Relaxed surfaces of NbTaN2 (P63/mmc)

Miller indices refer to the conventional cell with roughly a = 2.9 Å, c = 22.9 Å. A slab's termination, or an adsorbate's site, needn't be the most stable one. Unless it was free, the lattice is the bulk crystal's, which may come from another functional.

A (10-10) slab (40 N, 20 Nb and 20 Ta atoms), relaxed in r2SCAN:
80
Lattice="2.9493 0 0 0 22.8682 0 0 0 26.8196" pbc="T T F"
Nb 0 12.86 7.531
Ta 0 15.715 7.503
Ta 0 18.587 7.503
Nb 0 21.442 7.531
N 1.475 11.485 8.248
N 1.475 22.818 8.248
N 1.475 14.306 8.357
N 1.475 17.151 8.36
N 1.475 19.997 8.357
N 1.475 2.829 8.482
N 1.475 5.717 8.495
N 1.475 8.605 8.482
Nb 0 1.422 9.068
Ta 0 4.282 9.102
Ta 0 7.152 9.102
Nb 0 10.012 9.068
Nb 1.475 12.833 10.012
Ta 1.475 15.711 10.038
Ta 1.475 18.591 10.038
Nb 1.475 21.469 10.012
N 0 0.007 10.813
N 0 2.858 10.837
N 0 5.717 10.846
N 0 8.576 10.837
N 0 11.427 10.813
N 0 14.293 10.877
N 0 17.151 10.888
N 0 20.009 10.877
Nb 1.475 1.402 11.676
Ta 1.475 4.273 11.684
Ta 1.475 7.162 11.684
Nb 1.475 10.032 11.676
Nb 0 12.829 12.575
Ta 0 15.706 12.589
Ta 0 18.597 12.589
Nb 0 21.473 12.575
N 1.475 0 13.41
N 1.475 2.848 13.392
N 1.475 5.717 13.39
N 1.475 8.586 13.392
N 1.475 11.434 13.41
N 1.475 14.282 13.428
N 1.475 17.151 13.43
N 1.475 20.02 13.428
Nb 0 1.395 14.245
Ta 0 4.271 14.231
Ta 0 7.163 14.231
Nb 0 10.039 14.245
Nb 1.475 12.836 15.143
Ta 1.475 15.707 15.136
Ta 1.475 18.596 15.136
Nb 1.475 21.466 15.143
N 0 2.859 15.943
N 0 5.717 15.931
N 0 8.575 15.943
N 0 11.441 16.007
N 0 14.292 15.982
N 0 17.151 15.974
N 0 20.01 15.982
N 0 22.861 16.007
Nb 1.475 1.399 16.807
Ta 1.475 4.277 16.782
Ta 1.475 7.157 16.782
Nb 1.475 10.035 16.807
Ta 0 15.717 17.717
Ta 0 18.586 17.717
Nb 0 12.857 17.752
Nb 0 21.446 17.752
N 1.475 14.263 18.338
N 1.475 17.151 18.325
N 1.475 20.039 18.338
N 1.475 2.872 18.463
N 1.475 5.717 18.46
N 1.475 8.562 18.463
N 1.475 0.05 18.572
N 1.475 11.384 18.572
Nb 0 1.426 19.288
Ta 0 4.281 19.316
Ta 0 7.153 19.316
Nb 0 10.008 19.288

A (10-11) slab (40 N, 20 Nb and 20 Ta atoms), relaxed in r2SCAN with the first 32 atoms held:
80
Lattice="2.9493 0 0 1.4747 23.0104 0 0 0 28.6543" pbc="T T F"
N 1.475 1.988 11.946
Nb 2.949 12 12.208
N 1.475 4.831 12.264
Ta 2.949 14.856 12.527
Nb 2.949 0.448 12.631
N 1.475 7.674 12.581
Ta 2.949 17.722 12.847
Ta 2.949 3.303 12.95
N 1.475 10.513 12.898
N 1.475 13.352 13.216
Nb 2.949 20.578 13.166
Ta 2.949 6.17 13.27
N 1.475 16.195 13.533
Nb 2.949 9.026 13.589
N 1.475 19.037 13.851
N 1.475 21.876 14.168
N 2.949 1.705 14.485
Nb 1.475 11.717 14.746
N 2.949 4.548 14.802
N 2.949 7.39 15.12
Ta 1.475 14.572 15.065
Nb 1.475 0.164 15.169
N 2.949 10.229 15.437
Ta 1.475 17.439 15.385
Ta 1.475 3.02 15.488
Nb 1.475 20.295 15.704
Ta 1.475 5.886 15.808
N 2.949 13.068 15.754
Nb 1.475 8.742 16.127
N 2.949 15.911 16.071
N 2.949 18.754 16.389
N 2.949 21.593 16.706
Ta 2.949 15.308 7.639
Ta 2.949 18.25 7.819
N 1.475 14.005 8.207
Nb 2.949 21.119 8.155
N 1.475 16.739 8.49
N 1.475 19.575 8.809
N 1.475 22.402 9.036
N 2.949 2.225 9.604
Nb 1.475 12.308 9.68
N 2.949 5.097 9.936
Nb 1.475 0.759 10.027
Ta 1.475 15.159 10.042
N 2.949 7.974 10.248
N 2.949 10.872 10.3
Ta 1.475 18.012 10.325
Ta 1.475 3.599 10.383
Nb 1.475 20.868 10.625
Ta 1.475 6.451 10.702
N 2.949 13.629 10.701
Nb 1.475 9.302 10.983
N 2.949 16.488 11.018
N 2.949 19.319 11.315
N 2.949 22.172 11.59
N 1.475 1.427 17.021
N 1.475 4.266 17.337
Nb 2.949 11.452 17.26
N 1.475 7.095 17.663
Ta 2.949 14.295 17.669
Nb 1.475 22.888 17.7
Ta 2.949 2.739 18.019
N 1.475 9.939 17.996
Ta 2.949 17.149 17.951
Ta 2.949 5.599 18.343
N 1.475 12.719 18.291
Nb 2.949 19.989 18.297
N 1.475 15.638 18.409
Nb 2.949 8.454 18.661
N 1.475 18.515 18.724
N 1.475 21.344 19.284
N 2.949 1.149 19.521
Nb 1.475 11.059 19.73
N 2.949 3.987 19.847
N 2.949 6.813 20.182
Nb 2.949 22.627 20.168
Ta 1.475 2.454 20.537
N 2.949 9.658 20.582
Ta 1.475 5.322 20.854
Nb 1.475 8.207 21.123

A (20-21) slab (72 N, 36 Nb and 36 Ta atoms), relaxed in r2SCAN with the first 58 atoms held:
144
Lattice="2.9493 0 0 1.4747 45.8077 0 0 0 27.7597" pbc="T T F"
N 2.949 28.256 11.568
Nb 1.475 44.029 11.596
N 2.949 31.112 11.728
N 2.949 33.964 11.887
N 2.949 36.816 12.046
Nb 1.475 23.9 12.178
N 2.949 39.672 12.206
Ta 1.475 26.769 12.338
Nb 2.949 12.436 12.39
N 2.949 42.528 12.365
Ta 1.475 29.648 12.499
N 2.949 45.38 12.525
Ta 2.949 15.305 12.55
N 1.475 2.425 12.684
Ta 2.949 18.185 12.711
Nb 1.475 32.517 12.659
N 1.475 5.281 12.843
Nb 2.949 21.054 12.872
N 1.475 8.137 13.003
N 1.475 10.989 13.162
N 1.475 13.841 13.321
Nb 2.949 0.925 13.453
N 1.475 16.697 13.481
Ta 2.949 3.794 13.613
N 1.475 19.553 13.64
Nb 2.949 35.268 13.665
Ta 2.949 6.673 13.774
N 1.475 22.405 13.8
Ta 2.949 38.138 13.826
Nb 2.949 9.542 13.934
N 1.475 25.258 13.959
Ta 2.949 41.017 13.986
N 1.475 28.114 14.119
Nb 2.949 43.886 14.147
N 1.475 30.97 14.278
N 1.475 33.822 14.437
N 1.475 36.674 14.597
Nb 2.949 23.757 14.728
N 1.475 39.53 14.756
Nb 1.475 12.293 14.94
Ta 2.949 26.626 14.888
N 1.475 42.386 14.916
Ta 2.949 29.506 15.049
Ta 1.475 15.162 15.101
N 1.475 45.238 15.075
N 2.949 2.282 15.234
Nb 2.949 32.375 15.209
Ta 1.475 18.042 15.262
N 2.949 5.138 15.394
Nb 1.475 20.911 15.422
N 2.949 7.995 15.553
N 2.949 10.847 15.712
N 2.949 13.699 15.872
Nb 1.475 0.782 16.003
N 2.949 16.555 16.031
Ta 1.475 3.651 16.163
N 2.949 19.411 16.191
Nb 1.475 35.126 16.216
Ta 2.949 15.484 7.645
Ta 2.949 18.431 7.661
Nb 2.949 21.315 7.837
N 1.475 14.217 8.283
N 1.475 16.961 8.416
N 1.475 19.81 8.575
N 1.475 22.644 8.647
Nb 2.949 35.556 8.644
Ta 2.949 38.421 8.756
Ta 2.949 41.299 8.913
N 1.475 25.502 9.059
Nb 2.949 44.157 9.119
N 1.475 28.386 9.229
N 1.475 34.149 9.3
N 1.475 31.271 9.383
N 1.475 36.962 9.532
Nb 2.949 24.065 9.561
N 1.475 39.812 9.686
Nb 1.475 12.603 9.847
Ta 2.949 26.919 9.759
N 1.475 42.66 9.848
Ta 2.949 29.783 9.918
N 1.475 45.483 9.93
Nb 2.949 32.64 10.047
Ta 1.475 15.47 10.052
Ta 1.475 18.333 10.176
N 2.949 2.529 10.335
Nb 1.475 21.202 10.318
N 2.949 5.416 10.505
N 2.949 11.205 10.545
N 2.949 8.307 10.656
Nb 1.475 1.092 10.845
N 2.949 13.978 10.794
Ta 1.475 3.946 11.034
N 2.949 16.85 10.953
N 2.949 19.694 11.092
Nb 1.475 35.405 11.122
Ta 1.475 6.812 11.195
N 2.949 22.558 11.21
Nb 1.475 9.673 11.318
Ta 1.475 38.28 11.282
N 2.949 25.402 11.415
Ta 1.475 41.157 11.443
Ta 1.475 6.53 16.317
N 2.949 22.251 16.387
Ta 1.475 38 16.442
Nb 1.475 9.405 16.478
N 2.949 25.118 16.51
Ta 1.475 40.868 16.563
N 2.949 27.97 16.665
N 2.949 30.812 16.835
Nb 1.475 43.722 16.752
N 2.949 33.664 17.022
N 2.949 39.381 17.104
N 2.949 36.455 17.162
Nb 1.475 23.607 17.279
N 2.949 42.274 17.261
Ta 1.475 26.482 17.432
Nb 2.949 12.168 17.551
Ta 1.475 29.355 17.596
Ta 2.949 15.024 17.681
N 2.949 45.132 17.669
N 1.475 2.148 17.755
Ta 2.949 17.889 17.842
Nb 1.475 32.22 17.761
N 1.475 4.999 17.916
Nb 2.949 20.741 18.037
N 1.475 7.848 18.067
N 1.475 13.538 18.217
N 1.475 10.661 18.299
N 1.475 16.422 18.37
Nb 2.949 0.651 18.482
N 1.475 19.304 18.542
Ta 2.949 3.512 18.692
Nb 2.949 34.881 18.696
Ta 2.949 6.391 18.847
Nb 2.949 9.253 18.958
N 1.475 22.158 18.952
N 1.475 24.98 19.024
N 1.475 27.829 19.187
N 1.475 30.667 19.367
N 1.475 33.527 19.617
Nb 2.949 23.487 19.758
Ta 2.949 26.339 19.962
Ta 2.949 29.216 20.12
Nb 2.949 32.107 20.234

A (10-12) slab (40 N, 20 Nb and 20 Ta atoms), relaxed in r2SCAN:
80
Lattice="2.9493 0 0 0 23.4318 0 0 0 29.6544" pbc="T T F"
Ta 0 14.821 7.693
N 1.475 13.468 8.128
Ta 0 17.704 8.18
N 1.475 16.141 8.7
Nb 0 20.511 8.784
N 1.475 18.913 9.295
Nb 1.475 11.629 9.364
N 0 10.127 9.765
N 1.475 21.707 9.776
Ta 1.475 14.414 10.078
Nb 1.475 8.606 10.447
N 0 12.838 10.548
N 1.475 1.05 10.599
Ta 1.475 17.208 10.658
Nb 0 22.97 10.876
N 1.475 3.89 11.209
N 0 15.623 11.196
Nb 1.475 20.015 11.217
Ta 0 2.334 11.506
N 1.475 6.794 11.673
Nb 0 11.05 11.832
N 0 18.405 11.767
Ta 0 5.149 12.091
N 1.475 9.51 12.318
N 0 21.218 12.29
Ta 0 13.835 12.537
N 0 0.569 12.9
Nb 0 7.927 12.853
N 1.475 12.28 13.016
Ta 0 16.658 13.15
Nb 1.475 22.394 13.42
N 0 3.367 13.506
N 1.475 15.06 13.664
Nb 0 19.468 13.726
Ta 1.475 1.767 14.021
N 0 6.144 14.134
Nb 1.475 10.484 14.333
N 1.475 17.861 14.261
Ta 1.475 4.584 14.632
N 0 8.932 14.827
N 1.475 20.648 14.827
Ta 1.475 13.28 15.022
Nb 1.475 7.38 15.322
N 1.475 0.002 15.393
N 0 11.719 15.521
Ta 1.475 16.097 15.634
Nb 0 21.828 15.928
N 1.475 2.803 15.99
N 0 14.497 16.148
Nb 1.475 18.902 16.234
Ta 0 1.206 16.505
N 1.475 5.583 16.639
Nb 0 9.937 16.802
N 0 17.295 16.755
Ta 0 4.028 17.118
N 1.475 8.353 17.337
N 0 20.077 17.365
Ta 0 12.714 17.564
Nb 0 6.814 17.822
N 0 22.89 17.887
N 1.475 11.069 17.981
Ta 0 15.53 18.149
N 1.475 13.974 18.445
Nb 1.475 21.28 18.437
N 0 2.241 18.459
Nb 0 18.326 18.778
Ta 1.475 0.656 18.997
N 0 5.025 19.107
N 1.475 16.813 19.055
Nb 1.475 9.257 19.208
Ta 1.475 3.449 19.577
N 0 7.737 19.889
N 1.475 19.588 19.879
Nb 1.475 6.235 20.29
N 1.475 22.382 20.359
Nb 0 20.785 20.87
N 1.475 1.723 20.955
Ta 0 0.159 21.475
N 1.475 4.396 21.526
Ta 0 3.043 21.961

A (20-23) slab (72 N, 36 Nb and 36 Ta atoms), relaxed in r2SCAN with the first 57 atoms held:
144
Lattice="2.9493 0 0 1.4747 46.3739 0 0 0 27.4738" pbc="T T F"
Ta 2.949 3.653 11.515
N 1.475 39.891 11.544
Ta 2.949 15.212 11.725
N 2.949 25.371 11.701
N 1.475 10.855 11.858
Ta 2.949 6.498 11.992
N 1.475 42.713 12.016
Ta 2.949 18.056 12.202
N 2.949 28.192 12.173
N 1.475 13.672 12.33
Nb 1.475 23.795 12.3
Nb 2.949 9.332 12.467
Nb 1.475 35.354 12.51
N 1.475 45.53 12.488
N 2.949 31.014 12.646
Nb 2.949 20.89 12.676
N 1.475 16.493 12.803
Ta 1.475 26.629 12.775
N 2.949 1.973 12.96
Ta 1.475 38.188 12.985
N 2.949 33.831 13.118
N 1.475 19.315 13.276
Ta 1.475 29.474 13.251
N 2.949 4.794 13.433
Ta 1.475 41.032 13.461
Nb 1.475 0.397 13.559
N 2.949 36.648 13.59
N 1.475 22.132 13.748
Nb 1.475 32.308 13.726
Nb 1.475 11.956 13.769
N 2.949 7.616 13.906
Nb 1.475 43.866 13.936
Ta 1.475 3.231 14.034
N 2.949 39.469 14.063
Ta 1.475 14.79 14.244
N 1.475 24.949 14.22
N 2.949 10.433 14.378
Ta 1.475 6.076 14.511
N 2.949 42.29 14.535
Ta 1.475 17.634 14.721
N 1.475 27.77 14.692
N 2.949 13.25 14.85
Nb 2.949 23.373 14.819
Nb 1.475 8.91 14.986
Nb 2.949 34.932 15.029
N 2.949 45.108 15.007
Nb 1.475 20.468 15.196
N 1.475 30.591 15.165
N 2.949 16.071 15.322
Ta 2.949 26.207 15.294
N 1.475 1.551 15.479
Ta 2.949 37.766 15.504
N 1.475 33.409 15.637
N 2.949 18.892 15.795
Ta 2.949 29.052 15.77
N 1.475 4.372 15.952
Ta 2.949 40.61 15.98
N 1.475 46.35 7.629
N 2.949 2.758 8.116
Ta 1.475 38.9 8.117
Nb 1.475 1.233 8.462
Ta 1.475 41.822 8.471
N 2.949 5.597 8.607
N 2.949 37.57 8.618
Nb 1.475 12.788 8.811
Nb 1.475 44.855 8.831
N 1.475 22.953 8.891
Ta 1.475 4.06 8.957
N 2.949 40.29 9.049
N 2.949 8.447 9.075
Ta 1.475 15.625 9.228
N 2.949 11.318 9.306
Ta 1.475 6.899 9.439
N 1.475 25.739 9.367
N 2.949 43.136 9.376
Ta 1.475 18.465 9.726
Nb 2.949 24.208 9.714
N 2.949 14.09 9.847
Nb 1.475 9.73 9.882
N 1.475 28.581 9.86
Nb 2.949 35.795 9.999
N 2.949 45.951 9.967
Nb 1.475 21.456 10.1
Ta 2.949 27.038 10.211
N 2.949 16.914 10.317
N 1.475 31.436 10.331
N 1.475 2.401 10.457
N 1.475 34.332 10.54
Ta 2.949 38.622 10.511
N 2.949 19.76 10.657
Ta 2.949 29.879 10.695
N 1.475 5.214 10.931
Ta 2.949 41.462 10.936
Nb 2.949 0.823 11.054
Nb 2.949 32.715 11.137
N 1.475 37.061 11.09
N 2.949 22.555 11.23
Nb 2.949 12.368 11.256
N 1.475 8.034 11.393
Nb 2.949 44.288 11.406
N 1.475 36.231 16.101
Nb 1.475 46.34 16.088
Nb 2.949 31.889 16.24
Nb 2.949 11.547 16.263
N 2.949 21.691 16.296
N 1.475 7.177 16.43
Nb 2.949 43.458 16.452
Ta 2.949 2.801 16.556
N 1.475 39.054 16.569
Ta 2.949 14.358 16.825
N 2.949 24.528 16.761
N 1.475 9.998 16.919
Ta 2.949 5.643 17.029
N 1.475 41.873 17.047
N 2.949 27.341 17.192
Ta 2.949 17.187 17.287
Nb 1.475 22.896 17.318
N 1.475 12.758 17.362
Nb 2.949 8.478 17.5
N 1.475 15.662 17.646
N 2.949 30.167 17.65
Nb 1.475 34.512 17.606
N 1.475 44.671 17.561
Nb 2.949 19.991 17.676
Ta 1.475 25.776 17.784
N 2.949 1.127 18.018
Ta 1.475 37.333 18.047
N 1.475 18.527 18.099
N 2.949 32.939 18.188
Ta 1.475 28.63 18.268
N 2.949 35.809 18.417
N 2.949 3.942 18.451
Ta 1.475 40.16 18.544
Nb 2.949 45.875 18.587
Nb 1.475 11.02 18.711
Nb 1.475 31.465 18.689
N 2.949 6.755 18.929
N 2.949 38.653 18.891
Nb 1.475 42.964 18.934
Ta 1.475 2.373 19.044
N 2.949 41.514 19.354
Ta 1.475 5.229 19.52
N 2.949 9.575 19.485
Nb 1.475 8.095 19.945

A (10-11) slab (80 N, 40 Nb and 40 Ta atoms), relaxed in r2SCAN:
160
Lattice="5.8987 0 0 1.4747 23.0104 0 0 0 27.5921" pbc="T T F"
N 5.899 0.081 7.597
N 2.949 2.76 7.985
N 5.898 2.832 7.996
Nb 1.475 12.849 8.104
Nb 4.424 12.859 8.093
N 2.949 5.653 8.304
N 5.898 5.66 8.311
Nb 1.445 1.314 8.442
Nb 4.453 1.313 8.443
Ta 1.475 15.697 8.372
Ta 4.424 15.707 8.374
N 2.949 8.522 8.601
N 5.899 8.523 8.602
Ta 1.476 4.153 8.744
Ta 4.422 4.153 8.744
N 2.949 11.411 8.667
N 5.899 11.411 8.668
Ta 1.474 18.571 8.698
Ta 4.425 18.574 8.675
Nb 1.476 21.556 8.833
Ta 1.474 7.007 9.064
Ta 4.424 7.008 9.063
N 2.951 14.205 9.071
N 5.897 14.205 9.071
Nb 4.423 21.487 9.078
Nb 1.475 9.855 9.33
Nb 4.424 9.856 9.33
N 2.949 17.05 9.374
N 5.899 17.05 9.373
N 2.94 19.9 9.596
N 5.909 19.901 9.596
N 2.934 22.741 9.975
N 5.913 22.74 9.974
N 1.471 2.559 10.328
N 4.427 2.559 10.329
N 1.474 5.396 10.649
N 4.424 5.396 10.65
Nb 2.95 12.562 10.563
Nb 5.898 12.562 10.563
N 1.475 8.237 10.941
N 4.424 8.237 10.941
Ta 2.95 15.426 10.888
Ta 5.899 15.427 10.888
Nb 2.949 1.014 11.003
Nb 5.898 1.011 11.01
N 1.475 11.075 11.213
N 4.424 11.075 11.212
Ta 2.949 18.299 11.188
Ta 5.9 18.298 11.188
Ta 2.949 3.869 11.326
Ta 5.898 3.869 11.323
Nb 2.94 21.155 11.502
Nb 5.908 21.154 11.501
Ta 2.949 6.739 11.634
Ta 5.898 6.738 11.635
N 1.475 13.922 11.573
N 4.424 13.922 11.573
Nb 2.949 9.593 11.928
Nb 5.899 9.593 11.927
N 1.475 16.769 11.886
N 4.424 16.77 11.886
N 1.474 19.609 12.189
N 4.425 19.61 12.19
N 1.476 22.445 12.521
N 4.423 22.449 12.527
N 2.948 2.269 12.862
N 5.899 2.268 12.868
Nb 1.475 12.276 13.11
Nb 4.424 12.276 13.11
N 2.949 5.112 13.178
N 5.898 5.113 13.18
Ta 1.475 15.136 13.424
Ta 4.424 15.136 13.424
Nb 1.476 0.73 13.542
Nb 4.422 0.727 13.541
N 2.949 7.965 13.483
N 5.898 7.965 13.483
Ta 1.476 18.007 13.734
Ta 4.423 18.009 13.732
N 2.949 10.796 13.796
N 5.899 10.796 13.796
Ta 1.474 3.585 13.858
Ta 4.425 3.584 13.86
N 2.95 13.628 14.109
N 5.899 13.628 14.109
Nb 1.473 20.863 14.051
Nb 4.426 20.866 14.051
Ta 1.474 6.457 14.168
Ta 4.424 6.457 14.168
N 2.95 16.48 14.413
N 5.899 16.481 14.414
Nb 1.475 9.317 14.483
Nb 4.424 9.317 14.482
N 2.949 19.325 14.724
N 5.9 19.324 14.73
N 2.948 22.159 15.071
N 5.9 22.154 15.065
N 1.475 1.983 15.403
N 4.423 1.982 15.402
N 1.475 4.824 15.706
N 4.424 4.822 15.706
Nb 2.949 11.999 15.665
Nb 5.899 12 15.665
N 1.474 7.671 16.019
N 4.424 7.671 16.019
Ta 2.95 14.855 15.957
Ta 5.899 14.854 15.958
Nb 2.94 0.438 16.091
Nb 5.908 0.438 16.09
Ta 2.95 17.724 16.269
Ta 5.899 17.724 16.266
Ta 2.948 3.295 16.404
Ta 5.899 3.294 16.404
N 1.475 10.518 16.379
N 4.424 10.518 16.38
Nb 2.95 20.582 16.582
Nb 5.899 20.579 16.589
Ta 2.949 6.166 16.704
Ta 5.898 6.166 16.704
N 1.475 13.356 16.651
N 4.424 13.356 16.651
N 1.475 16.197 16.943
N 4.424 16.197 16.943
Nb 2.95 9.031 17.029
Nb 5.898 9.031 17.029
N 1.478 19.034 17.264
N 4.421 19.034 17.263
N 1.49 21.862 17.618
N 4.409 21.863 17.618
N 2.939 1.692 17.996
N 5.908 1.693 17.996
N 2.949 4.543 18.219
N 5.899 4.543 18.219
Nb 1.475 11.738 18.262
Nb 4.424 11.736 18.263
Nb 4.425 0.106 18.514
N 2.951 7.387 18.522
N 5.897 7.387 18.522
Ta 1.475 14.585 18.529
Ta 4.424 14.585 18.529
Nb 1.473 0.036 18.759
Ta 1.474 17.44 18.848
Ta 4.426 17.44 18.848
Ta 1.475 3.022 18.894
Ta 4.423 3.019 18.917
N 2.949 10.182 18.925
N 5.899 10.182 18.925
N 2.949 13.07 18.99
N 5.899 13.071 18.991
Nb 4.395 20.28 19.15
Ta 1.474 5.896 19.22
Ta 4.424 5.886 19.218
Nb 1.504 20.279 19.15
N 2.95 15.932 19.281
N 5.899 15.94 19.288
Nb 1.475 8.743 19.488
Nb 4.424 8.734 19.499
N 2.95 18.761 19.596
N 5.899 18.833 19.607
N 2.949 21.512 19.995

A (10-13) slab (80 N, 40 Nb and 40 Ta atoms), relaxed in r2SCAN:
160
Lattice="5.8987 0 0 1.4747 24.1179 0 0 0 27.0093" pbc="T T F"
N 0.002 0.019 7.621
Ta 1.474 19.353 7.855
Ta 4.424 19.38 7.858
N 1.475 8.837 8.017
N 4.425 8.837 8.016
Ta 2.95 7.327 8.245
Ta 5.899 7.326 8.247
N 2.956 17.95 8.177
N 5.892 17.95 8.177
Nb 2.949 13.243 8.342
Nb 5.899 13.243 8.343
N 2.951 2.612 8.53
N 5.9 2.698 8.534
Nb 1.475 22.363 8.519
N 1.475 11.696 8.613
N 4.424 11.697 8.614
Nb 1.451 1.044 8.68
Nb 4.449 1.043 8.681
Nb 4.424 22.23 8.724
N 2.929 20.595 8.894
N 5.918 20.595 8.894
Nb 2.95 10.074 8.965
Nb 5.899 10.074 8.965
Ta 2.952 16.022 9.163
Ta 5.896 16.022 9.164
N 2.95 5.474 9.3
N 5.9 5.481 9.312
Ta 1.476 3.774 9.532
Ta 4.425 3.773 9.531
N 1.475 14.402 9.556
N 4.424 14.4 9.559
N 2.937 23.318 9.85
N 5.912 23.317 9.85
N 2.95 8.114 10.225
N 5.899 8.115 10.226
Ta 2.95 18.73 10.184
Ta 5.897 18.729 10.184
N 1.474 17.073 10.491
N 4.424 17.073 10.495
Ta 1.476 6.5 10.586
Ta 4.424 6.5 10.585
Nb 1.475 12.453 10.696
Nb 4.424 12.453 10.696
N 1.473 1.91 10.767
N 4.427 1.91 10.768
N 2.949 10.85 11.028
N 5.899 10.85 11.028
Nb 2.94 21.452 11.039
Nb 5.908 21.452 11.038
Nb 2.95 0.246 11.118
Nb 5.899 0.242 11.124
Nb 1.475 9.246 11.446
Nb 4.424 9.246 11.447
N 1.474 19.802 11.412
N 4.424 19.801 11.414
Ta 1.474 15.176 11.608
Ta 4.423 15.175 11.609
N 1.475 4.599 11.686
N 4.425 4.599 11.686
Ta 2.95 2.973 12.016
Ta 5.9 2.974 12.011
N 2.949 13.565 11.966
N 5.899 13.565 11.966
N 1.476 22.502 12.287
N 4.423 22.5 12.3
N 1.475 7.324 12.634
N 4.424 7.324 12.634
Ta 1.475 17.893 12.575
Ta 4.423 17.894 12.575
N 2.949 16.266 12.896
N 5.898 16.267 12.897
Ta 2.95 5.696 12.978
Ta 5.899 5.696 12.977
Nb 2.949 11.629 13.129
Nb 5.899 11.629 13.129
N 2.948 1.086 13.189
N 5.901 1.086 13.193
N 1.475 10.03 13.505
N 4.424 10.03 13.505
Nb 1.473 20.626 13.468
Nb 4.425 20.627 13.469
Nb 2.951 23.552 13.541
Nb 5.897 23.551 13.54
N 2.947 18.975 13.816
N 5.9 18.974 13.82
Nb 2.949 8.432 13.88
Nb 5.899 8.432 13.881
Ta 2.949 14.364 14.032
Ta 5.898 14.364 14.032
N 2.95 3.793 14.112
N 5.899 3.794 14.113
Ta 1.475 2.167 14.434
Ta 4.425 2.166 14.434
N 1.474 12.736 14.376
N 4.424 12.736 14.376
N 2.948 21.676 14.722
N 5.9 21.678 14.71
N 2.949 6.495 15.043
N 5.899 6.495 15.043
Ta 2.948 17.086 14.999
Ta 5.898 17.087 14.994
N 1.474 15.462 15.324
N 4.423 15.462 15.323
Ta 1.475 4.884 15.401
Ta 4.425 4.885 15.4
N 1.476 0.258 15.597
N 4.424 0.259 15.595
Nb 1.474 10.815 15.563
Nb 4.424 10.814 15.563
Nb 2.949 19.819 15.885
Nb 5.898 19.814 15.892
N 2.949 9.21 15.981
N 5.899 9.21 15.981
Nb 1.484 22.726 15.97
Nb 4.415 22.726 15.971
N 1.476 18.15 16.242
N 4.421 18.15 16.241
Nb 1.475 7.607 16.314
Nb 4.424 7.608 16.313
Ta 1.474 13.561 16.424
Ta 4.424 13.561 16.424
N 1.475 2.987 16.518
N 4.424 2.988 16.515
Ta 2.951 1.331 16.825
Ta 5.898 1.331 16.825
N 2.949 11.946 16.783
N 5.898 11.947 16.784
N 1.487 20.86 17.159
N 4.411 20.861 17.159
N 1.475 5.659 17.453
N 4.424 5.66 17.451
Ta 1.474 16.287 17.478
Ta 4.423 16.287 17.478
N 2.949 14.579 17.697
N 5.898 14.586 17.71
Ta 2.952 4.038 17.845
Ta 5.896 4.038 17.846
Nb 2.949 9.986 18.045
Nb 5.898 9.986 18.045
N 1.495 23.583 18.116
N 4.404 23.583 18.116
Nb 1.499 19.016 18.329
Nb 4.399 19.017 18.329
Nb 5.899 21.948 18.285
N 1.475 8.364 18.396
N 4.424 8.363 18.395
N 2.948 17.363 18.476
N 5.898 17.448 18.48
Nb 2.949 21.815 18.49
Nb 2.949 6.817 18.666
Nb 5.899 6.817 18.667
N 2.956 2.11 18.832
N 5.892 2.11 18.832
Ta 2.949 12.734 18.763
Ta 5.898 12.733 18.764
N 1.474 11.223 18.993
N 4.423 11.223 18.993
Ta 1.475 0.707 19.154
Ta 4.424 0.681 19.151
N 2.948 20.041 19.388
